Relaxed surfaces of Fe2GeO4 (Fd-3m)

Miller indices refer to the conventional cell with roughly a = 8.4 Å. A slab's termination, or an adsorbate's site, needn't be the most stable one. Unless it was free, the lattice is the bulk crystal's, which may come from another functional.

A (100) slab with O2H added as an adsorbate (16 Fe, 8 Ge, 1 H and 34 O atoms, net moment 1 μB), relaxed in r2SCAN+U with the first 15 atoms held:
59
Lattice="0.0124 8.4116 0 -8.4257 0 0 0 0 22.6087" pbc="T T F"
Ge -5.269 1.051 5.708
O -4.304 0.09 6.872
Fe -2.125 0.112 6.917
Fe -8.417 1.996 6.916
O -6.238 2.017 6.867
Fe -6.211 4.193 6.921
Fe -4.319 6.325 6.923
O -2.139 2.122 6.977
O -4.202 4.183 6.98
O -6.33 6.339 6.978
O -8.393 8.399 6.974
O -8.171 3.953 7.073
O -2.359 6.567 7.071
Ge -3.13 3.191 7.942
Ge -7.402 7.33 7.94
Fe -4.257 0.025 8.936
Fe -6.302 2.071 8.932
Fe -8.379 4.17 8.92
Fe -2.139 6.355 8.918
O -2.053 4.267 8.975
O -0.057 6.252 8.971
O -2.106 -0.001 9.09
O -0.028 2.108 9.091
O -4.142 2.2 9.077
O -6.311 4.222 9.114
O -4.205 6.283 9.117
O -6.394 8.333 9.062
Ge -1.064 1.05 10.054
Ge -5.277 5.271 10.092
O -0.006 0.018 11.018
O -2.131 2.086 11.012
O -8.36 4.125 11.012
O -6.324 6.324 11.033
O -2.16 6.398 11.023
O -4.281 0.076 11.128
O -6.267 2.031 11.113
O -4.234 4.221 11.093
Fe -2.069 4.234 11.149
Fe -4.184 2.144 11.174
Fe -0.016 6.277 11.195
Fe -6.364 8.355 11.207
Ge -7.362 3.108 12.13
Ge -3.172 7.401 12.136
O -3.983 2.434 13.028
O -4.187 6.312 13.043
O -0.009 2.132 13.108
O -6.372 4.182 13.061
O -6.582 8.169 13.054
O -2.136 8.41 13.116
Fe -2.02 2.145 13.189
Fe -4.226 4.346 13.174
O -2.009 4.304 13.184
Fe -0.117 8.398 13.197
Fe -6.306 6.22 13.324
O -0.095 6.238 13.255
Ge -1.032 5.206 14.389
O -4.295 4.47 15.041
H -6.122 4.414 15.447
O -5.495 5.154 15.381

A (100) slab with O2H added as an adsorbate (16 Fe, 8 Ge, 1 H and 34 O atoms, net moment 1 μB), relaxed in r2SCAN+U with the first 15 atoms held:
59
Lattice="0.0124 8.4116 0 -8.4257 0 0 0 0 22.6087" pbc="T T F"
Ge -5.269 1.051 5.708
O -4.304 0.09 6.872
Fe -2.125 0.112 6.917
Fe -8.417 1.996 6.916
O -6.238 2.017 6.867
Fe -6.211 4.193 6.921
Fe -4.319 6.325 6.923
O -2.139 2.122 6.977
O -4.202 4.183 6.98
O -6.33 6.339 6.978
O -8.393 8.399 6.974
O -8.171 3.953 7.073
O -2.359 6.567 7.071
Ge -3.13 3.191 7.942
Ge -7.402 7.33 7.94
Fe -4.255 0.022 8.934
Fe -6.3 2.073 8.93
Fe -8.381 4.171 8.92
Fe -2.141 6.352 8.917
O -2.047 4.265 8.968
O -0.057 6.252 8.973
O -2.101 -0.001 9.095
O -0.024 2.112 9.093
O -4.14 2.189 9.069
O -6.321 4.22 9.116
O -4.204 6.284 9.118
O -6.397 8.336 9.063
Ge -1.06 1.055 10.053
Ge -5.272 5.263 10.093
O -0.006 0.023 11.023
O -2.119 2.104 11.011
O -8.362 4.124 11.042
O -6.326 6.324 11.025
O -2.155 6.381 11.025
O -4.278 0.073 11.118
O -6.266 2.028 11.118
O -4.232 4.201 11.067
Fe -4.185 2.156 11.166
Fe -2.081 4.244 11.153
Fe -0.011 6.277 11.192
Fe -6.358 8.345 11.201
Ge -7.336 3.114 12.139
Ge -3.182 7.391 12.13
O -3.965 2.378 13.031
O -6.281 4.195 13.016
O -4.194 6.292 13.008
O -8.418 2.166 13.137
O -6.596 8.169 13.053
O -2.126 8.389 13.108
Fe -2 2.123 13.178
O -2.147 4.319 13.247
Fe -0.12 8.393 13.194
Fe -4.246 4.278 13.33
O -0.108 6.187 13.256
Fe -6.302 6.238 13.367
Ge -1.106 5.245 14.411
O -4.507 4.585 15.211
O -5.613 5.519 15.368
H -6.253 4.951 15.818

A (100) slab with O2H added as an adsorbate (16 Fe, 8 Ge, 1 H and 34 O atoms, net moment 1 μB), relaxed in r2SCAN+U with the first 15 atoms held:
59
Lattice="0.0124 8.4116 0 -8.4257 0 0 0 0 22.6087" pbc="T T F"
Ge -5.269 1.051 5.708
O -4.304 0.09 6.872
Fe -2.125 0.112 6.917
Fe -8.417 1.996 6.916
O -6.238 2.017 6.867
Fe -6.211 4.193 6.921
Fe -4.319 6.325 6.923
O -2.139 2.122 6.977
O -4.202 4.183 6.98
O -6.33 6.339 6.978
O -8.393 8.399 6.974
O -8.171 3.953 7.073
O -2.359 6.567 7.071
Ge -3.13 3.191 7.942
Ge -7.402 7.33 7.94
Fe -4.25 0.032 8.935
Fe -6.296 2.079 8.934
Fe -8.384 4.17 8.918
Fe -2.144 6.357 8.922
O -2.048 4.269 8.977
O -0.054 6.253 8.981
O -0.02 2.112 9.092
O -4.14 2.185 9.064
O -6.328 4.234 9.097
O -4.209 6.301 9.104
O -6.393 8.328 9.068
O -2.085 8.41 9.09
Ge -1.058 1.052 10.053
Ge -5.273 5.27 10.067
O -8.424 0.018 11.013
O -2.116 2.091 11.014
O -8.342 4.127 11.041
O -4.235 4.202 11.014
O -2.174 6.395 11.036
O -4.28 0.068 11.127
O -6.268 2.043 11.119
O -6.294 6.309 11.067
Fe -4.176 2.15 11.189
Fe -2.076 4.237 11.166
Fe -0.011 6.28 11.194
Fe -6.354 8.355 11.193
Ge -7.36 3.094 12.146
Ge -3.183 7.407 12.154
O -3.964 2.378 13.036
O -6.573 8.203 13.042
O 0.001 2.125 13.135
O -4.16 6.339 13.127
O -2.117 8.397 13.123
Fe -2.008 2.131 13.197
O -6.359 4.137 13.162
Fe -4.163 4.34 13.169
O -2.009 4.306 13.222
O -0.084 6.236 13.244
Fe -0.109 8.402 13.193
Fe -6.3 6.278 13.341
Ge -1.18 5.394 14.396
H -6.581 4.059 14.597
O -6.198 5.655 15.452
O -6.589 4.398 15.6

A (100) slab with O2H added as an adsorbate (16 Fe, 8 Ge, 1 H and 34 O atoms, net moment 1 μB), relaxed in r2SCAN+U with the first 15 atoms held:
59
Lattice="0.0124 8.4116 0 -8.4257 0 0 0 0 22.6087" pbc="T T F"
Ge -5.269 1.051 5.708
O -4.304 0.09 6.872
Fe -2.125 0.112 6.917
Fe -8.417 1.996 6.916
O -6.238 2.017 6.867
Fe -6.211 4.193 6.921
Fe -4.319 6.325 6.923
O -2.139 2.122 6.977
O -4.202 4.183 6.98
O -6.33 6.339 6.978
O -8.393 8.399 6.974
O -8.171 3.953 7.073
O -2.359 6.567 7.071
Ge -3.13 3.191 7.942
Ge -7.402 7.33 7.94
Fe -4.259 0.02 8.931
Fe -6.306 2.068 8.932
Fe -8.384 4.172 8.92
Fe -2.137 6.354 8.918
O -2.048 4.267 8.967
O -0.057 6.252 8.974
O -2.106 0 9.097
O -0.029 2.112 9.093
O -4.142 2.193 9.071
O -6.319 4.218 9.114
O -4.2 6.283 9.115
O -6.395 8.335 9.058
Ge -1.062 1.054 10.056
Ge -5.284 5.275 10.086
O -0.011 0.018 11.021
O -2.126 2.108 11.009
O -8.364 4.125 11.036
O -6.322 6.332 11.019
O -2.156 6.381 11.036
O -4.275 0.071 11.122
O -6.266 2.022 11.11
O -4.232 4.216 11.07
Fe -4.19 2.14 11.153
Fe -2.07 4.248 11.155
Fe 0.008 6.273 11.204
Fe -6.357 8.327 11.212
Ge -7.337 3.113 12.135
Ge -3.177 7.401 12.138
O -3.98 2.409 13.019
O -6.277 4.195 12.986
O -4.179 6.309 13.048
O -2.143 0 13.114
O -0.01 2.171 13.118
O -6.605 8.184 13.052
Fe -0.133 0.001 13.196
Fe -2.01 2.155 13.18
Fe -4.311 4.309 13.202
O -2.189 4.338 13.264
O -0.117 6.197 13.266
Fe -6.325 6.29 13.614
Ge -1.21 5.373 14.409
O -4.73 4.65 15.228
O -5.877 5.561 15.391
H -4.049 5.141 15.709

A (100) slab with O2H added as an adsorbate (16 Fe, 8 Ge, 1 H and 34 O atoms, net moment 1 μB), relaxed in r2SCAN+U with the first 15 atoms held:
59
Lattice="0.0124 8.4116 0 -8.4257 0 0 0 0 22.6087" pbc="T T F"
Ge -5.269 1.051 5.708
O -4.304 0.09 6.872
Fe -2.125 0.112 6.917
Fe -8.417 1.996 6.916
O -6.238 2.017 6.867
Fe -6.211 4.193 6.921
Fe -4.319 6.325 6.923
O -2.139 2.122 6.977
O -4.202 4.183 6.98
O -6.33 6.339 6.978
O -8.393 8.399 6.974
O -8.171 3.953 7.073
O -2.359 6.567 7.071
Ge -3.13 3.191 7.942
Ge -7.402 7.33 7.94
Fe -4.244 0.034 8.935
Fe -6.289 2.084 8.929
Fe -8.397 4.163 8.917
Fe -2.163 6.345 8.924
O -2.052 4.271 8.98
O -0.062 6.257 8.972
O -0.02 2.108 9.085
O -4.134 2.184 9.066
O -6.327 4.236 9.108
O -4.218 6.299 9.108
O -6.391 8.326 9.066
O -2.086 8.405 9.097
Ge -1.062 1.059 10.051
Ge -5.266 5.258 10.085
O -8.42 0.027 11.007
O -2.108 2.094 11.024
O -8.358 4.124 11.012
O -4.212 4.202 11.027
O -4.284 0.074 11.128
O -6.253 2.035 11.103
O -6.296 6.311 11.075
Fe -0.031 6.296 11.128
O -2.207 6.39 11.059
Fe -4.158 2.16 11.198
Fe -2.065 4.249 11.239
Fe -6.352 8.362 11.167
Ge -7.339 3.118 12.109
Ge -3.211 7.411 12.172
O -3.925 2.376 13.046
O -6.312 4.194 13.033
O -6.546 8.163 13.032
O -8.376 2.137 13.12
O -8.41 6.245 13.146
O -4.272 6.342 13.097
O -2.12 8.383 13.125
Fe -0.115 0 13.181
Fe -1.964 2.163 13.215
Fe -4.14 4.327 13.227
O -1.954 4.329 13.309
Fe -6.344 6.259 13.34
Ge -1.102 5.527 14.445
H -7.091 4.107 14.642
O -6.567 5.834 15.2
O -7.481 4.715 15.315

A (100) slab with O2H added as an adsorbate (16 Fe, 8 Ge, 1 H and 34 O atoms, net moment 1 μB), relaxed in r2SCAN+U with the first 15 atoms held:
59
Lattice="0.0124 8.4116 0 -8.4257 0 0 0 0 22.6087" pbc="T T F"
Ge -5.269 1.051 5.708
O -4.304 0.09 6.872
Fe -2.125 0.112 6.917
Fe -8.417 1.996 6.916
O -6.238 2.017 6.867
Fe -6.211 4.193 6.921
Fe -4.319 6.325 6.923
O -2.139 2.122 6.977
O -4.202 4.183 6.98
O -6.33 6.339 6.978
O -8.393 8.399 6.974
O -8.171 3.953 7.073
O -2.359 6.567 7.071
Ge -3.13 3.191 7.942
Ge -7.402 7.33 7.94
Fe -4.243 0.034 8.933
Fe -6.289 2.085 8.931
Fe -8.39 4.168 8.918
Fe -2.15 6.348 8.92
O -2.049 4.269 8.974
O -0.059 6.255 8.966
O -0.016 2.108 9.094
O -4.136 2.185 9.064
O -6.327 4.236 9.117
O -4.211 6.298 9.117
O -6.392 8.33 9.066
O -2.082 8.407 9.092
Ge -1.058 1.053 10.052
Ge -5.26 5.257 10.094
O -8.425 0.004 11.01
O -2.113 2.085 11.019
O -8.378 4.137 11.023
O -4.207 4.196 11.027
O -2.17 6.396 11.041
O -4.278 0.08 11.117
O -6.266 2.035 11.115
O -6.299 6.319 11.069
Fe -4.175 2.175 11.202
Fe -2.096 4.243 11.192
Fe -0.026 6.276 11.154
Fe -6.346 8.365 11.166
Ge -7.35 3.128 12.127
Ge -3.195 7.406 12.14
O -6.339 4.228 13.004
O -4.251 6.329 13.02
O -6.567 8.142 13.03
O -8.406 2.13 13.105
O -3.936 2.348 13.053
O -2.112 8.355 13.135
Fe -1.986 2.129 13.192
O -8.384 6.202 13.246
Fe -0.106 8.397 13.178
O -1.994 4.333 13.255
Fe -6.287 6.243 13.33
Fe -4.232 4.282 13.364
Ge -0.983 5.257 14.413
O -6.029 5.934 15.21
O -4.91 5.012 15.367
H -4.275 5.593 15.807

A (100) slab (16 Fe, 8 Ge and 32 O atoms), relaxed in r2SCAN+U with the first 15 atoms held:
56
Lattice="0.0124 8.4116 0 -8.4257 0 0 0 0 22.6087" pbc="T T F"
Ge -5.269 1.051 5.708
O -4.304 0.09 6.872
Fe -2.125 0.112 6.917
Fe -8.417 1.996 6.916
O -6.238 2.017 6.867
Fe -6.211 4.193 6.921
Fe -4.319 6.325 6.923
O -2.139 2.122 6.977
O -4.202 4.183 6.98
O -6.33 6.339 6.978
O -8.393 8.399 6.974
O -8.171 3.953 7.073
O -2.359 6.567 7.071
Ge -3.13 3.191 7.942
Ge -7.402 7.33 7.94
Fe -4.25 0.031 8.939
Fe -6.296 2.078 8.936
Fe -8.385 4.166 8.921
Fe -2.146 6.355 8.92
O -2.049 4.268 8.977
O -0.058 6.253 8.976
O -0.021 2.112 9.093
O -4.14 2.185 9.066
O -6.327 4.224 9.095
O -4.205 6.297 9.096
O -6.394 8.336 9.064
O -2.085 8.408 9.092
Ge -1.06 1.055 10.053
Ge -5.266 5.26 10.055
O -0.002 0.019 11.014
O -2.118 2.091 11.014
O -8.348 4.13 11.046
O -4.232 4.202 11.017
O -6.302 6.319 11.016
O -2.185 6.392 11.046
O -4.281 0.062 11.135
O -6.266 2.048 11.134
Fe -4.177 2.148 11.191
Fe -2.079 4.238 11.172
Fe -0.029 6.284 11.172
Fe -6.357 8.374 11.19
Ge -7.341 3.124 12.172
Ge -3.192 7.398 12.172
O -3.959 2.361 13.039
O -6.574 8.16 13.038
O -8.416 2.134 13.134
O -6.348 4.194 13.136
O -4.185 6.328 13.135
O -2.117 8.388 13.134
Fe -2.001 2.123 13.189
Fe -4.202 4.318 13.192
O -2.022 4.299 13.238
Fe -6.334 6.204 13.191
O -0.087 6.224 13.239
Fe -0.106 8.401 13.189
Ge -1.062 5.269 14.402
